Relaxed point defects in Sc3RhO6 (R-3)

Each is one defect in a periodic cell, named by the atoms that it adds and removes. Nearby atoms may have rearranged, and its site needn't be the most stable one. Unless it was free, the lattice is the bulk crystal's, which may come from another functional.

One interstitial He atom (HeO12Rh2Sc6), relaxed in r2SCAN with the lattice free:
21
Lattice="-4.4409 -2.5299 -3.4199 -0.0007 -5.1046 3.4541 -0.0384 -0.024 10.3268" pbc="T T T"
Rh -4.44 -7.588 0.074
He -3.769 -4.671 0.062
O -2.64 -2.666 0.739
O -3.494 -6.413 1.447
Sc -2.153 -4.731 1.386
Sc -1.412 -1.654 2.133
O -0.597 -3.624 2.168
O -3.715 -4.129 2.775
O -1.167 -1.399 4.192
O -1.56 -4.84 4.787
Sc -3.662 -4.536 4.806
Sc -0.835 -3.022 5.604
O -2.941 -2.721 5.635
O -3.416 -6.14 6.216
O -0.775 -3.429 7.612
Sc -3.109 -5.907 8.245
O -3.9 -3.948 8.246
Rh -0.025 -5.069 8.628
Sc -2.283 -2.848 9.043
O -0.973 -1.191 9.031
O -1.771 -4.894 9.666
